Relaxed surfaces of AgAlZn2S4 (I-42m)

Miller indices refer to the conventional cell with roughly a = 5.6 Å, c = 10.6 Å. A slab's termination, or an adsorbate's site, needn't be the most stable one. Unless it was free, the lattice is the bulk crystal's, which may come from another functional.

A (101) slab (6 Ag, 6 Al, 24 S and 12 Zn atoms), relaxed in r2SCAN with the first 22 atoms held:
48
Lattice="6.6022 0 0 -1.9574 10.0543 0 0 0 29.134" pbc="T T F"
S 0.038 1.634 11.414
S 2.361 6.661 11.414
Ag 4.28 1.073 12.111
Ag 0 6.1 12.111
S 3.177 3.234 12.808
S -1.103 8.261 12.808
Zn 0.979 2.598 13.339
Zn 3.301 7.625 13.339
S -0.155 4.52 14.074
S 2.168 9.547 14.074
Al 4.28 4.123 14.567
Al 0 9.15 14.567
S 0.854 1.004 15.06
S 3.177 6.031 15.06
Zn 5.258 0.621 15.795
Zn 0.979 5.648 15.795
S 4.318 2.707 16.326
S 0.038 7.734 16.326
Ag 1.957 2.146 17.023
Ag 4.28 7.173 17.023
S 0.854 4.307 17.72
S 3.177 9.334 17.72
S 5.435 2.373 7.807
S 1.354 7.044 7.82
Ag 6.289 0.204 7.93
Zn -0.49 6.596 8.907
Zn 3.563 1.793 8.974
S 2.144 3.557 9.049
S 4.567 8.318 9.216
Al 2.322 7.946 9.547
Al 0.035 3.027 9.606
S 1.24 9.916 10.129
S 5.463 4.873 10.222
Zn 3.198 4.575 10.853
Zn -0.97 9.62 10.904
Zn 1 8.695 18.217
Zn 5.312 3.619 18.288
S 1.792 0.516 18.96
S 4.028 5.534 18.964
Al 6.197 0.235 19.521
Al 1.867 5.053 19.594
S 0.73 7.034 19.918
S 5.193 2.156 20.08
Zn 2.915 2.111 20.196
Zn 5.051 7.102 20.203
Ag 2.277 8.197 21.237
S 1.82 3.698 21.277
S 4.487 8.957 21.352

A (101) slab (6 Ag, 6 Al, 24 S and 12 Zn atoms), relaxed in r2SCAN:
48
Lattice="5.5377 0 0 0 11.987 0 0 0 29.134" pbc="T T F"
S 1.361 4.275 7.841
S 3.893 9.939 7.796
Ag 5.502 11.626 7.952
Zn 2.547 2.822 8.938
Zn 5.19 8.434 8.952
S 4.155 6.44 9.052
S 1.662 0.642 9.214
Al 0.094 4.798 9.542
Al 2.827 10.71 9.617
S 4.426 2.931 10.172
S 1.541 8.904 10.151
Zn 2.792 6.968 10.847
Zn 0.04 1.046 10.934
S 1.243 5.354 11.435
S 4.072 11.31 11.42
Ag 2.802 3.466 12.029
Ag 0.034 9.383 12.118
S 1.319 1.544 12.829
S 4.035 7.51 12.791
Zn 2.797 11.784 13.346
Zn 0 5.795 13.353
S 4.265 3.949 14.059
S 1.527 9.951 14.074
Al 0.017 2.17 14.575
Al 2.785 8.136 14.559
S 4.296 0.355 15.06
S 1.496 6.357 15.075
Zn 2.768 4.511 15.781
Zn 0.028 10.508 15.788
S 1.266 2.796 16.343
S 4.088 8.762 16.305
Ag 2.803 0.923 17.016
Ag 0.033 6.84 17.105
S 4.012 4.951 17.699
S 1.303 10.983 17.714
Zn 2.809 9.26 18.2
Zn 0.024 3.338 18.287
S 4.31 1.402 18.983
S 1.657 7.375 18.962
Al 0.059 11.583 19.517
Al 2.863 5.507 19.592
S 4.431 9.664 19.92
S 1.386 3.866 20.081
Zn 2.421 1.872 20.182
Zn 5.316 7.484 20.196
Ag 2.733 10.667 21.182
S 1.125 0.367 21.338
S 4.13 6.03 21.293

A (101) slab (3 Ag, 3 Al, 12 S and 6 Zn atoms), relaxed in r2SCAN with the first 10 atoms held:
24
Lattice="5.5377 0 0 -2.7688 5.9935 0 0 0 28.437" pbc="T T F"
S 1.269 5.343 11.414
Ag 2.769 3.435 12.111
S 1.269 1.528 12.808
Zn 0 5.792 13.339
S -1.269 3.958 14.074
Al 0 2.156 14.567
S 4.268 0.355 15.06
Zn 2.769 4.513 15.795
S 1.269 2.785 16.326
Ag 2.769 0.877 17.023
S 1.033 4.012 7.725
Ag 2.655 5.706 7.812
Zn 2.458 2.724 8.934
S 1.551 0.627 9.186
Al 0.047 4.777 9.625
S -1.207 2.956 10.137
Zn -0.02 1.067 10.998
S -1.523 4.974 17.648
Zn -0.012 3.341 18.364
S 4.341 1.412 18.911
Al 2.821 5.572 19.553
S 1.447 3.848 20.043
Zn 2.425 1.789 20.158
S 1.447 0.078 21.144

A (110) slab (3 Ag, 3 Al, 12 S and 6 Zn atoms), relaxed in r2SCAN with the first 8 atoms held:
24
Lattice="6.6022 0 0 -1.9574 6.3053 0 0 0 24.352" pbc="T T F"
S 3.425 2.34 11.116
Zn 3.301 0 11.278
Zn -0.979 3.153 11.278
S -0.854 5.493 11.441
Al 0 0 13.236
S -0.038 2.258 13.236
Ag 2.322 3.153 13.236
S 2.477 5.672 13.236
S -0.769 5.43 6.862
S 3.367 2.383 7.462
Zn 2.942 0.111 7.817
Zn 5.411 3.463 7.817
Ag -1.738 6.144 9.064
Al 2.317 3.157 9.297
S 0.169 2.426 9.365
S 2.377 5.425 9.365
S -0.822 5.469 14.991
Zn -0.955 3.136 15.242
Zn 1.367 6.288 15.242
S 3.435 2.333 15.4
Ag 6.335 0.197 16.745
Al 1.976 3.408 16.663
S 0.064 2.579 17.243
S 2.2 5.479 17.243

A (102) slab (6 Ag, 6 Al, 24 S and 12 Zn atoms), relaxed in r2SCAN:
48
Lattice="5.5377 0 0 0 15.3521 0 0 0 24.2055" pbc="T T F"
S 1.77 7.48 6.831
S 1.159 3.786 7.055
S 1.286 14.882 7.326
S 1.426 11.129 7.394
Ag 2.376 1.761 7.658
Zn 2.447 5.456 7.717
Al 2.477 9.249 7.843
Zn 2.47 13.112 7.967
Ag 0.267 7.351 8.856
Zn 0.109 3.487 9.045
S 4.346 13.137 9.223
Al 0.074 15.059 9.176
S 4.307 1.549 9.27
S 4.154 5.391 9.263
S 4.133 9.293 9.3
Zn 0.013 11.17 9.272
S 1.557 3.513 10.984
Zn 2.835 1.528 11.111
Al 2.849 5.354 11.104
S 1.539 7.223 11.133
S 1.293 15.091 11.102
S 1.328 10.978 11.217
Ag 2.781 13.067 11.235
Zn 2.827 9.176 11.289
Zn 0.058 7.232 12.917
Ag 0.012 3.34 12.971
S 4.096 5.43 12.988
S 4.062 1.317 13.103
S 4.308 9.185 13.072
Al 0.08 11.054 13.101
Zn 0.067 14.879 13.095
S 4.326 12.895 13.222
Zn 2.782 5.238 14.933
S 1.364 7.115 14.905
S 1.385 11.017 14.943
S 1.538 14.859 14.936
Al 2.843 1.348 15.029
S 1.577 3.271 14.983
Zn 2.878 12.921 15.16
Ag 3.035 9.057 15.35
Zn 5.239 3.295 16.238
Al 5.246 7.159 16.363
Zn 5.216 10.951 16.489
Ag 5.145 14.646 16.547
S 4.194 5.279 16.811
S 4.055 1.526 16.879
S 3.928 12.622 17.15
S 4.538 8.928 17.375

A (001) slab (3 Ag, 3 Al, 12 S and 6 Zn atoms), relaxed in r2SCAN:
24
Lattice="5.5377 0 0 0 5.5377 0 0 0 30.3469" pbc="T T F"
S 3.88 1.425 8.425
Zn 0 2.769 8.371
S 1.658 4.113 8.425
Ag 0 0 9.749
Al 2.769 2.769 9.862
S 1.477 1.497 11.227
S 4.06 4.04 11.227
Zn 2.769 0 12.503
Zn 0 2.769 12.531
S 4.263 1.266 13.804
S 1.274 4.271 13.804
Al 0 0 15.173
Ag 2.769 2.769 15.173
S 1.274 1.266 16.542
S 4.263 4.271 16.542
Zn 2.769 0 17.844
Zn 0 2.769 17.816
S 4.06 1.497 19.12
S 1.477 4.04 19.12
Al 2.769 2.769 20.484
Ag 0 0 20.597
S 1.658 1.425 21.921
S 3.88 4.113 21.921
Zn 0 2.769 21.976
